Relaxed structures from a DFT study of Al at the Σ13 (431)[-111] symmetric tilt grain boundary in bcc Mo

They can include metastable forms and reference structures, such as a clean host or a free molecule. Learned potentials proposed many of the starting structures, and made any amorphous part.

A periodic cell (AlMo159), relaxed in r2SCAN with the first 24 atoms held:
160
Lattice="10.9146 0 0 -4.5478 9.2756 0 0 0 25.2111" pbc="T T T"
Mo 1.447 1.663 0.618
Mo 4.175 1.663 0.618
Mo 6.904 1.663 0.618
Mo 9.633 1.663 0.618
Mo -2.049 4.208 0.898
Mo 0.68 4.208 0.898
Mo 3.409 4.208 0.898
Mo 6.138 4.208 0.898
Mo -2.865 6.838 1.715
Mo -0.137 6.838 1.715
Mo 2.592 6.838 1.715
Mo 5.321 6.838 1.715
Mo -0.591 2.2 23.496
Mo 2.138 2.2 23.496
Mo 4.866 2.2 23.496
Mo 7.595 2.2 23.496
Mo -4.323 8.845 24.313
Mo -1.594 8.845 24.313
Mo 1.135 8.845 24.313
Mo 3.864 8.845 24.313
Mo -0.827 6.301 24.593
Mo 1.902 6.301 24.593
Mo 4.63 6.301 24.593
Mo 7.359 6.301 24.593
Mo -3.893 9.246 2.332
Mo -1.165 9.246 2.33
Mo 1.563 9.247 2.33
Mo 4.293 9.248 2.331
Mo -0.264 2.523 2.941
Mo 2.463 2.524 2.943
Mo 5.192 2.524 2.943
Mo 7.92 2.522 2.941
Mo -1.123 4.978 3.454
Mo 1.606 4.984 3.461
Mo 4.336 4.982 3.458
Mo 7.063 4.983 3.457
Mo -2.053 7.487 4.165
Mo 0.674 7.485 4.16
Mo 3.404 7.485 4.159
Mo 6.133 7.485 4.159
Mo 1.58 0.718 4.775
Mo 4.309 0.718 4.777
Mo 7.038 0.72 4.778
Mo 9.765 0.719 4.778
Mo 0.661 3.222 5.383
Mo 3.386 3.222 5.38
Mo 6.117 3.22 5.38
Mo 8.847 3.228 5.376
Mo -0.222 5.71 5.969
Mo 2.509 5.708 5.968
Mo 5.228 5.71 5.98
Mo 7.964 5.709 5.97
Mo -3.885 8.224 6.637
Mo -1.162 8.226 6.632
Mo 1.574 8.226 6.623
Mo 4.307 8.221 6.626
Mo -0.218 1.438 7.231
Mo 2.52 1.43 7.245
Mo 5.23 1.442 7.231
Mo 7.968 1.434 7.234
Mo -1.143 3.934 7.842
Mo 1.594 3.938 7.842
Mo 4.318 3.937 7.836
Mo 7.046 3.934 7.835
Mo -2.064 6.442 8.442
Mo 0.655 6.433 8.404
Mo 6.13 6.445 8.446
Mo 3.383 6.463 8.468
Mo -2.987 8.956 9.148
Mo 2.5 8.981 9.113
Mo 5.217 8.954 9.146
Mo -0.223 8.921 9.177
Mo 0.71 2.135 9.672
Mo 3.433 2.137 9.672
Mo 6.166 2.134 9.664
Mo 8.913 2.146 9.671
Mo -0.188 4.718 10.303
Mo 2.532 4.681 10.292
Mo 5.25 4.679 10.285
Mo 7.966 4.674 10.281
Al 1.409 7.136 10.818
Mo -1.304 7.088 10.876
Mo 4.202 7.089 10.88
Mo 6.928 7.091 10.885
Mo 2.484 0.433 11.711
Mo 5.236 0.43 11.715
Mo 7.934 0.403 11.682
Mo 10.689 0.436 11.717
Mo -1.006 2.972 11.99
Mo 1.731 2.987 11.999
Mo 4.456 2.978 11.998
Mo 7.184 2.97 11.991
Mo -3.278 7.591 13.223
Mo -0.535 7.577 13.198
Mo 2.197 7.551 13.233
Mo 4.903 7.583 13.214
Mo 0.211 5.035 13.542
Mo 5.682 5.044 13.522
Mo 8.401 5.046 13.513
Mo 2.956 5.021 13.561
Mo 1.032 2.406 14.32
Mo 3.763 2.413 14.325
Mo 6.49 2.406 14.319
Mo 9.217 2.402 14.318
Mo 2.07 0.001 14.927
Mo 4.784 0.002 14.92
Mo 10.245 0.001 14.93
Mo 2.962 9.259 14.91
Mo 1.164 6.74 15.544
Mo -1.566 6.741 15.55
Mo 3.897 6.733 15.556
Mo 6.617 6.736 15.552
Mo -0.706 4.278 16.06
Mo 2.02 4.275 16.077
Mo 4.755 4.274 16.072
Mo 7.48 4.277 16.062
Mo 0.221 1.77 16.766
Mo 2.949 1.772 16.766
Mo 5.683 1.768 16.762
Mo 8.406 1.776 16.764
Mo -3.413 8.549 17.38
Mo -0.683 8.547 17.379
Mo 2.045 8.547 17.376
Mo 4.77 8.551 17.377
Mo -2.488 6.045 17.98
Mo 0.237 6.046 17.983
Mo 2.968 6.046 17.984
Mo 5.698 6.046 17.986
Mo -1.61 3.557 18.572
Mo 1.118 3.56 18.576
Mo 3.85 3.558 18.577
Mo 6.578 3.56 18.577
Mo 2.054 1.049 19.245
Mo 4.782 1.048 19.243
Mo 7.51 1.049 19.244
Mo 10.239 1.049 19.244
Mo -1.615 7.839 19.834
Mo 1.114 7.841 19.835
Mo 3.842 7.84 19.836
Mo 6.571 7.84 19.834
Mo -0.693 5.338 20.437
Mo 2.036 5.337 20.437
Mo 4.765 5.338 20.438
Mo 7.495 5.337 20.437
Mo 0.223 2.836 21.051
Mo 2.953 2.835 21.052
Mo 5.681 2.836 21.052
Mo 8.411 2.835 21.05
Mo 1.153 0.334 21.757
Mo 3.882 0.333 21.757
Mo 6.61 0.333 21.756
Mo 9.339 0.333 21.757
Mo -2.539 7.151 22.268
Mo 0.189 7.151 22.268
Mo 2.918 7.151 22.268
Mo 5.648 7.151 22.268
Mo -1.618 4.604 22.883
Mo 1.112 4.604 22.882
Mo 3.841 4.603 22.883
Mo 6.57 4.603 22.88

A slab (AlMo159), relaxed in r2SCAN with the first 24 atoms held:
160
Lattice="10.9146 0 0 -4.5478 9.2756 0 0 0 36.94" pbc="T T F"
Mo -0.585 2.224 16.757
Mo 2.144 2.224 16.757
Mo 4.873 2.224 16.757
Mo 7.601 2.224 16.757
Mo -4.319 8.871 17.565
Mo -1.59 8.871 17.565
Mo 1.139 8.871 17.565
Mo 3.868 8.871 17.565
Mo -0.819 6.332 17.856
Mo 1.911 6.332 17.856
Mo 4.639 6.332 17.856
Mo 7.368 6.332 17.856
Mo 1.452 1.682 19.084
Mo 4.18 1.682 19.084
Mo 6.909 1.682 19.084
Mo 9.638 1.682 19.084
Mo -2.052 4.222 19.363
Mo 0.677 4.222 19.363
Mo 3.405 4.222 19.363
Mo 6.134 4.222 19.363
Mo -2.862 6.845 20.187
Mo -0.134 6.845 20.187
Mo 2.595 6.845 20.187
Mo 5.324 6.845 20.187
Mo -3.423 7.445 6.495
Mo -0.695 7.445 6.495
Mo 2.034 7.445 6.495
Mo 4.763 7.445 6.495
Mo 0.178 5.026 7.018
Mo 2.907 5.026 7.018
Mo 5.636 5.026 7.018
Mo 8.364 5.026 7.018
Mo 1.14 2.524 7.618
Mo 3.869 2.524 7.618
Mo 6.597 2.524 7.618
Mo 9.326 2.524 7.618
Mo 2.032 0.049 8.11
Mo 4.761 0.049 8.11
Mo 7.489 0.049 8.11
Mo 10.218 0.049 8.11
Mo -1.568 6.811 8.77
Mo 1.16 6.811 8.77
Mo 3.889 6.811 8.77
Mo 6.618 6.811 8.77
Mo -0.681 4.309 9.372
Mo 2.048 4.309 9.372
Mo 4.776 4.309 9.372
Mo 7.505 4.309 9.372
Mo 0.262 1.81 9.999
Mo 2.991 1.81 9.999
Mo 5.72 1.81 9.999
Mo 8.448 1.81 9.998
Mo -3.396 8.608 10.602
Mo -0.667 8.608 10.602
Mo 2.062 8.608 10.602
Mo 4.79 8.608 10.602
Mo -2.493 6.095 11.257
Mo 0.236 6.095 11.257
Mo 2.964 6.095 11.257
Mo 5.693 6.095 11.257
Mo -1.599 3.586 11.849
Mo 1.13 3.586 11.849
Mo 3.859 3.586 11.849
Mo 6.588 3.586 11.849
Mo 2.062 1.082 12.498
Mo 4.791 1.082 12.498
Mo 7.52 1.082 12.499
Mo 10.248 1.082 12.498
Mo -1.614 7.885 13.09
Mo 1.115 7.885 13.09
Mo 3.843 7.885 13.09
Mo 6.572 7.885 13.09
Mo -0.675 5.378 13.701
Mo 2.054 5.378 13.701
Mo 4.782 5.378 13.701
Mo 7.511 5.378 13.701
Mo 0.236 2.873 14.312
Mo 2.965 2.873 14.312
Mo 5.694 2.873 14.312
Mo 8.422 2.873 14.312
Mo 1.163 0.368 15.007
Mo 3.892 0.368 15.008
Mo 6.621 0.368 15.008
Mo 9.349 0.368 15.008
Mo -2.529 7.182 15.521
Mo 0.199 7.182 15.521
Mo 2.928 7.182 15.522
Mo 5.656 7.182 15.521
Mo -1.609 4.631 16.149
Mo 1.12 4.632 16.15
Mo 3.849 4.631 16.149
Mo 6.577 4.631 16.149
Mo -3.886 9.254 20.788
Mo -1.163 9.257 20.798
Mo 1.568 9.255 20.792
Mo 4.298 9.257 20.799
Mo -0.261 2.533 21.414
Mo 2.467 2.532 21.417
Mo 5.195 2.532 21.416
Mo 7.923 2.532 21.414
Mo -1.114 4.99 21.931
Mo 1.615 4.992 21.932
Mo 4.342 4.993 21.933
Mo 7.072 4.99 21.934
Mo -2.043 7.496 22.63
Mo 0.688 7.495 22.63
Mo 3.413 7.492 22.625
Mo 6.146 7.495 22.627
Mo 1.588 0.729 23.245
Mo 4.323 0.726 23.239
Mo 7.048 0.728 23.239
Mo 9.776 0.72 23.229
Mo 3.386 3.232 23.849
Mo 6.111 3.232 23.847
Mo 0.657 3.232 23.852
Mo 8.846 3.228 23.851
Mo -0.217 5.704 24.441
Mo 5.239 5.705 24.444
Mo 7.968 5.704 24.441
Mo 2.511 5.706 24.45
Mo -3.874 8.208 25.095
Mo -1.146 8.206 25.088
Mo 1.584 8.203 25.09
Mo 4.318 8.219 25.091
Mo -0.217 1.446 25.697
Mo 2.509 1.441 25.679
Mo 5.228 1.446 25.691
Mo 7.964 1.443 25.678
Mo -1.13 3.961 26.331
Mo 1.609 3.956 26.329
Mo 4.33 3.952 26.335
Mo 7.059 3.959 26.332
Mo 0.706 6.435 26.945
Mo 3.447 6.432 26.942
Mo 6.166 6.437 26.944
Mo -2.007 6.427 26.952
Mo -2.948 8.921 27.569
Mo -0.231 8.932 27.558
Mo 2.501 8.93 27.563
Mo 5.227 8.933 27.57
Mo 0.675 2.143 28.108
Mo 3.39 2.161 28.203
Mo 6.162 2.161 28.161
Mo 8.866 2.156 28.163
Mo -0.2 4.613 28.841
Mo 2.514 4.709 28.805
Mo 5.218 4.666 28.834
Mo 7.941 4.685 28.822
Mo -1.135 7.149 29.324
Mo 1.582 7.152 29.313
Mo 4.338 7.17 29.329
Mo 7.029 7.152 29.315
Mo 2.5 0.323 29.912
Mo -0.215 0.441 29.915
Mo 5.192 0.374 29.915
Mo 7.895 0.379 29.924
Mo -1.231 2.812 30.422
Mo 4.332 2.781 30.432
Mo 7.029 2.789 30.442
Al 1.547 2.826 30.547

A slab (AlMo159), relaxed in r2SCAN with the first 24 atoms held:
160
Lattice="10.9146 0 0 -4.5478 9.2756 0 0 0 36.94" pbc="T T F"
Mo -0.585 2.224 16.757
Mo 2.144 2.224 16.757
Mo 4.873 2.224 16.757
Mo 7.601 2.224 16.757
Mo -4.319 8.871 17.565
Mo -1.59 8.871 17.565
Mo 1.139 8.871 17.565
Mo 3.868 8.871 17.565
Mo -0.819 6.332 17.856
Mo 1.911 6.332 17.856
Mo 4.639 6.332 17.856
Mo 7.368 6.332 17.856
Mo 1.452 1.682 19.084
Mo 4.18 1.682 19.084
Mo 6.909 1.682 19.084
Mo 9.638 1.682 19.084
Mo -2.052 4.222 19.363
Mo 0.677 4.222 19.363
Mo 3.405 4.222 19.363
Mo 6.134 4.222 19.363
Mo -2.862 6.845 20.187
Mo -0.134 6.845 20.187
Mo 2.595 6.845 20.187
Mo 5.324 6.845 20.187
Mo -3.423 7.446 6.495
Mo -0.694 7.446 6.495
Mo 2.034 7.446 6.495
Mo 4.763 7.446 6.495
Mo 0.178 5.027 7.018
Mo 2.907 5.027 7.018
Mo 5.636 5.027 7.018
Mo 8.364 5.027 7.018
Mo 1.14 2.525 7.619
Mo 3.869 2.525 7.619
Mo 6.597 2.525 7.619
Mo 9.326 2.525 7.619
Mo 2.032 0.05 8.11
Mo 4.761 0.05 8.11
Mo 7.489 0.05 8.11
Mo 10.218 0.05 8.11
Mo -1.568 6.811 8.77
Mo 1.16 6.812 8.77
Mo 3.889 6.811 8.77
Mo 6.618 6.811 8.77
Mo -0.681 4.309 9.373
Mo 2.047 4.31 9.373
Mo 4.776 4.309 9.373
Mo 7.505 4.309 9.372
Mo 0.262 1.81 9.999
Mo 2.991 1.81 9.999
Mo 5.72 1.81 9.999
Mo 8.448 1.81 9.999
Mo -3.396 8.608 10.602
Mo -0.667 8.608 10.602
Mo 2.061 8.608 10.602
Mo 4.79 8.608 10.602
Mo -2.493 6.096 11.257
Mo 0.235 6.096 11.257
Mo 2.964 6.096 11.257
Mo 5.693 6.096 11.257
Mo -1.598 3.586 11.849
Mo 1.13 3.586 11.85
Mo 3.859 3.586 11.849
Mo 6.588 3.586 11.85
Mo 2.062 1.082 12.499
Mo 4.791 1.082 12.498
Mo 7.52 1.082 12.499
Mo 10.248 1.082 12.498
Mo -1.614 7.885 13.09
Mo 1.115 7.885 13.09
Mo 3.843 7.885 13.09
Mo 6.572 7.885 13.09
Mo -0.675 5.379 13.701
Mo 2.054 5.378 13.701
Mo 4.782 5.378 13.701
Mo 7.511 5.379 13.701
Mo 0.236 2.873 14.312
Mo 2.965 2.873 14.312
Mo 5.693 2.873 14.312
Mo 8.422 2.873 14.312
Mo 1.163 0.369 15.008
Mo 3.892 0.368 15.007
Mo 6.62 0.369 15.008
Mo 9.349 0.368 15.008
Mo -2.53 7.182 15.521
Mo 0.199 7.182 15.522
Mo 2.928 7.182 15.521
Mo 5.656 7.182 15.522
Mo -1.61 4.632 16.149
Mo 1.12 4.631 16.15
Mo 6.577 4.63 16.149
Mo 3.849 4.632 16.151
Mo -3.889 9.255 20.79
Mo -1.16 9.253 20.793
Mo 1.568 9.255 20.79
Mo 4.296 9.255 20.791
Mo -0.262 2.531 21.416
Mo 2.466 2.531 21.416
Mo 5.195 2.532 21.417
Mo 7.924 2.531 21.419
Mo -1.114 4.991 21.931
Mo 1.616 4.991 21.931
Mo 4.342 4.99 21.93
Mo 7.074 4.99 21.928
Mo -2.047 7.498 22.635
Mo 0.692 7.494 22.629
Mo 3.414 7.498 22.628
Mo 6.141 7.492 22.622
Mo 1.592 0.725 23.241
Mo 4.324 0.726 23.238
Mo 7.053 0.726 23.237
Mo 9.783 0.724 23.241
Mo 0.656 3.233 23.848
Mo 8.84 3.234 23.849
Mo 3.384 3.231 23.852
Mo 6.109 3.235 23.853
Mo -0.214 5.705 24.436
Mo 2.519 5.7 24.446
Mo 5.247 5.714 24.439
Mo 7.97 5.706 24.443
Mo -3.874 8.214 25.102
Mo -1.141 8.207 25.08
Mo 1.581 8.213 25.096
Mo 4.315 8.209 25.092
Mo -0.226 1.446 25.679
Mo 2.506 1.446 25.669
Mo 5.235 1.444 25.681
Mo 7.964 1.449 25.68
Mo -1.123 3.952 26.339
Mo 1.601 3.959 26.333
Mo 4.334 3.954 26.348
Mo 7.056 3.959 26.341
Mo -2.009 6.428 26.937
Mo 0.717 6.438 26.933
Mo 3.45 6.434 26.942
Mo 6.164 6.43 26.948
Mo -2.963 8.92 27.517
Mo -0.254 8.938 27.582
Mo 2.508 8.935 27.559
Mo 5.224 8.946 27.575
Mo 0.729 2.133 28.184
Mo 6.162 2.149 28.171
Mo 3.427 2.159 28.154
Mo 8.888 2.176 28.167
Mo -0.236 4.671 28.817
Mo 2.475 4.68 28.834
Mo 5.215 4.684 28.847
Mo 7.929 4.685 28.826
Mo -1.127 7.128 29.298
Mo 1.604 7.156 29.322
Mo 4.328 7.161 29.318
Mo 7.079 7.185 29.323
Mo 5.233 0.327 29.895
Mo 7.925 0.384 29.938
Mo 10.618 0.425 29.913
Al 2.475 0.325 30.075
Mo 4.23 2.729 30.416
Mo -1.161 2.837 30.449
Mo 7.04 2.78 30.433
Mo 1.528 2.872 30.437

A slab (AlMo159), relaxed in r2SCAN with the first 24 atoms held:
160
Lattice="10.9146 0 0 -4.5478 9.2756 0 0 0 36.94" pbc="T T F"
Mo -0.585 2.224 16.757
Mo 2.144 2.224 16.757
Mo 4.873 2.224 16.757
Mo 7.601 2.224 16.757
Mo -4.319 8.871 17.565
Mo -1.59 8.871 17.565
Mo 1.139 8.871 17.565
Mo 3.868 8.871 17.565
Mo -0.819 6.332 17.856
Mo 1.911 6.332 17.856
Mo 4.639 6.332 17.856
Mo 7.368 6.332 17.856
Mo 1.452 1.682 19.084
Mo 4.18 1.682 19.084
Mo 6.909 1.682 19.084
Mo 9.638 1.682 19.084
Mo -2.052 4.222 19.363
Mo 0.677 4.222 19.363
Mo 3.405 4.222 19.363
Mo 6.134 4.222 19.363
Mo -2.862 6.845 20.187
Mo -0.134 6.845 20.187
Mo 2.595 6.845 20.187
Mo 5.324 6.845 20.187
Mo -3.422 7.448 6.495
Mo -0.693 7.448 6.494
Mo 2.035 7.448 6.494
Mo 4.764 7.449 6.494
Mo 0.179 5.029 7.017
Mo 2.908 5.029 7.017
Mo 5.637 5.029 7.017
Mo 8.365 5.029 7.017
Mo 1.141 2.527 7.618
Mo 3.87 2.527 7.618
Mo 6.598 2.527 7.618
Mo 9.327 2.527 7.618
Mo 2.033 0.052 8.109
Mo 4.762 0.052 8.109
Mo 7.49 0.052 8.109
Mo 10.219 0.052 8.11
Mo -1.568 6.814 8.769
Mo 1.161 6.814 8.769
Mo 3.89 6.814 8.769
Mo 6.618 6.814 8.769
Mo -0.68 4.311 9.372
Mo 2.049 4.311 9.372
Mo 4.777 4.311 9.372
Mo 7.506 4.311 9.372
Mo 0.263 1.812 9.998
Mo 2.992 1.812 9.998
Mo 5.72 1.812 9.998
Mo 8.449 1.812 9.998
Mo -3.395 8.61 10.602
Mo -0.667 8.61 10.602
Mo 2.062 8.61 10.602
Mo 4.791 8.61 10.602
Mo -2.493 6.097 11.256
Mo 0.236 6.098 11.256
Mo 2.965 6.098 11.256
Mo 5.693 6.098 11.256
Mo -1.598 3.587 11.849
Mo 1.131 3.587 11.849
Mo 3.86 3.587 11.849
Mo 6.588 3.588 11.849
Mo 2.063 1.084 12.498
Mo 4.791 1.083 12.498
Mo 7.52 1.083 12.498
Mo 10.249 1.083 12.498
Mo -1.614 7.886 13.09
Mo 1.115 7.886 13.09
Mo 3.844 7.886 13.09
Mo 6.572 7.887 13.09
Mo -0.675 5.38 13.7
Mo 2.054 5.38 13.7
Mo 4.782 5.38 13.7
Mo 7.511 5.38 13.7
Mo 0.236 2.874 14.312
Mo 2.965 2.874 14.311
Mo 5.694 2.874 14.312
Mo 8.423 2.874 14.312
Mo 1.164 0.369 15.008
Mo 3.892 0.369 15.007
Mo 6.621 0.369 15.007
Mo 9.349 0.369 15.007
Mo -2.53 7.183 15.521
Mo 0.199 7.183 15.521
Mo 2.928 7.182 15.521
Mo 5.656 7.183 15.521
Mo -1.61 4.632 16.148
Mo 1.119 4.632 16.148
Mo 3.848 4.632 16.149
Mo 6.576 4.631 16.147
Mo -3.89 9.256 20.796
Mo -1.16 9.253 20.791
Mo 1.567 9.255 20.792
Mo 4.296 9.257 20.794
Mo -0.26 2.531 21.413
Mo 2.466 2.532 21.416
Mo 5.196 2.532 21.415
Mo 7.923 2.53 21.413
Mo -1.117 4.987 21.926
Mo 1.608 4.992 21.936
Mo 4.343 4.989 21.931
Mo 7.068 4.993 21.93
Mo -2.041 7.495 22.632
Mo 0.685 7.495 22.634
Mo 3.415 7.494 22.63
Mo 6.143 7.493 22.628
Mo 1.59 0.726 23.237
Mo 4.318 0.728 23.239
Mo 7.048 0.728 23.242
Mo 9.774 0.728 23.242
Mo 3.382 3.233 23.845
Mo 6.116 3.229 23.848
Mo 8.845 3.242 23.843
Mo 0.655 3.235 23.853
Mo -0.217 5.71 24.45
Mo 2.515 5.703 24.438
Mo 7.973 5.705 24.442
Mo 5.233 5.707 24.453
Mo -3.878 8.211 25.086
Mo -1.153 8.211 25.09
Mo 1.579 8.21 25.076
Mo 4.31 8.206 25.084
Mo -0.231 1.442 25.678
Mo 2.506 1.441 25.691
Mo 5.227 1.448 25.677
Mo 7.959 1.442 25.685
Mo 1.605 3.949 26.332
Mo -1.135 3.951 26.343
Mo 4.331 3.953 26.326
Mo 7.059 3.951 26.337
Mo -2.031 6.439 26.948
Mo 0.706 6.428 26.903
Mo 6.173 6.432 26.935
Mo 3.402 6.442 26.975
Mo 2.509 8.951 27.534
Mo -2.968 8.941 27.563
Mo -0.201 8.903 27.583
Mo 5.234 8.923 27.563
Mo 0.694 2.16 28.16
Mo 3.429 2.159 28.163
Mo 6.145 2.159 28.166
Mo 8.893 2.163 28.17
Mo 2.518 4.634 28.807
Mo -0.215 4.721 28.825
Mo 5.225 4.664 28.827
Mo 7.937 4.674 28.832
Mo 4.351 7.131 29.307
Mo 7.036 7.145 29.331
Mo -1.178 7.172 29.304
Al 1.58 7.121 29.465
Mo 7.875 0.317 29.898
Mo 2.424 0.396 29.921
Mo 5.16 0.401 29.913
Mo 10.632 0.367 29.926
Mo -1.168 2.753 30.429
Mo 1.589 2.784 30.432
Mo 7.005 2.778 30.439
Mo 4.324 2.803 30.472
